Relaxed crystal structures

Te3Se (C2/m), relaxed in r2SCAN+rVV10:
{"group": "C2/m", "cell": {"a": 7.607, "b": 4.292, "c": 7.832, "beta": 112.33}, "sites": [["Te", "2a", 0, 0, 0], ["Te", "4i", 0.2193, 0, 0.7406], ["Se", "2d", 0, 0.5, 0.5]]}

IrTeSe (Pnma), relaxed in r2SCAN+rVV10:
{"group": "Pnma", "cell": {"a": 21.876, "b": 3.903, "c": 6.276}, "sites": [["Ir", "4c", 0.0721, 0.25, 0.5622], ["Ir", "4c", 0.3089, 0.25, 0.5318], ["Te", "4c", 0.368, 0.25, 0.8992], ["Se", "4c", 0.1203, 0.25, 0.9232], ["Te", "4c", 0.2401, 0.75, 0.659], ["Se", "4c", 0.0096, 0.75, 0.7185]]}

RuIr4Te6Se4 (C2/m), relaxed in r2SCAN+rVV10:
{"group": "C2/m", "cell": {"a": 27.166, "b": 3.927, "c": 6.318, "beta": 91.65}, "sites": [["Ru", "2a", 0, 0, 0], ["Ir", "4i", 0.597, 0, 0.5124], ["Ir", "4i", 0.1921, 0, 0.0555], ["Te", "4i", 0.0429, 0, 0.6391], ["Te", "4i", 0.557, 0, 0.1357], ["Te", "4i", 0.644, 0, 0.888], ["Se", "4i", 0.1536, 0, 0.4106], ["Se", "4i", 0.7423, 0, 0.2161]]}

FeTeSe (Pmn21), relaxed in r2SCAN+rVV10:
{"group": "Pmn2_1", "cell": {"a": 3.727, "b": 4.991, "c": 5.993}, "sites": [["Fe", "2a", 0, 0.7372, 0], ["Te", "2a", 0, 0.969, 0.3678], ["Se", "2a", 0, 0.5324, 0.6357]]}

FeRuTe2Se2 (Pm), relaxed in r2SCAN+rVV10:
{"group": "Pm", "cell": {"a": 5.052, "b": 3.813, "c": 6.104, "beta": 90.14}, "sites": [["Fe", "1a", 0.737, 0, 0], ["Ru", "1b", 0.2592, 0.5, 0.5008], ["Te", "1a", 0.9588, 0, 0.366], ["Te", "1b", 0.0261, 0.5, 0.875], ["Se", "1a", 0.5406, 0, 0.6403], ["Se", "1b", 0.4687, 0.5, 0.1277]]}

Fe2RuTe3Se3 (Pmn21), relaxed in r2SCAN+rVV10:
{"group": "Pmn2_1", "cell": {"a": 11.355, "b": 5.03, "c": 6.069}, "sites": [["Ru", "2a", 0, 0.7393, 0], ["Fe", "4b", 0.3339, 0.7377, 0.0004], ["Te", "2a", 0, 0.9735, 0.3747], ["Te", "4b", 0.3297, 0.9642, 0.3672], ["Se", "2a", 0, 0.5285, 0.6274], ["Se", "4b", 0.3293, 0.5376, 0.6378]]}

Fe2RuTe3Se3 (P212121), relaxed in r2SCAN+rVV10:
{"group": "P2_12_12_1", "cell": {"a": 6.075, "b": 6.075, "c": 18.209}, "sites": [["Ru", "4a", 0.993, 0.993, 0.9977], ["Fe", "4a", 0.9912, 0.991, 0.3298], ["Fe", "4a", 0.9944, 0.9949, 0.6653], ["Se", "4a", 0.3736, 0.3705, 0.128], ["Se", "4a", 0.381, 0.3808, 0.4562], ["Se", "4a", 0.3748, 0.3785, 0.7919], ["Te", "4a", 0.6281, 0.6247, 0.2091], ["Te", "4a", 0.6221, 0.6229, 0.5443], ["Te", "4a", 0.6293, 0.6317, 0.8735]]}

Fe2RuTe3Se3 (Pmn21), relaxed in r2SCAN+rVV10:
{"group": "Pmn2_1", "cell": {"a": 3.784, "b": 15.113, "c": 6.074}, "sites": [["Ru", "2a", 0, 0.9106, 0], ["Fe", "2a", 0, 0.2497, -0.0032], ["Fe", "2a", 0, 0.578, -0.0024], ["Te", "2a", 0, 0.9873, 0.3729], ["Te", "2a", 0, 0.3259, 0.3646], ["Te", "2a", 0, 0.6538, 0.3658], ["Se", "2a", 0, 0.8401, 0.6266], ["Se", "2a", 0, 0.1846, 0.6365], ["Se", "2a", 0, 0.5104, 0.6337]]}
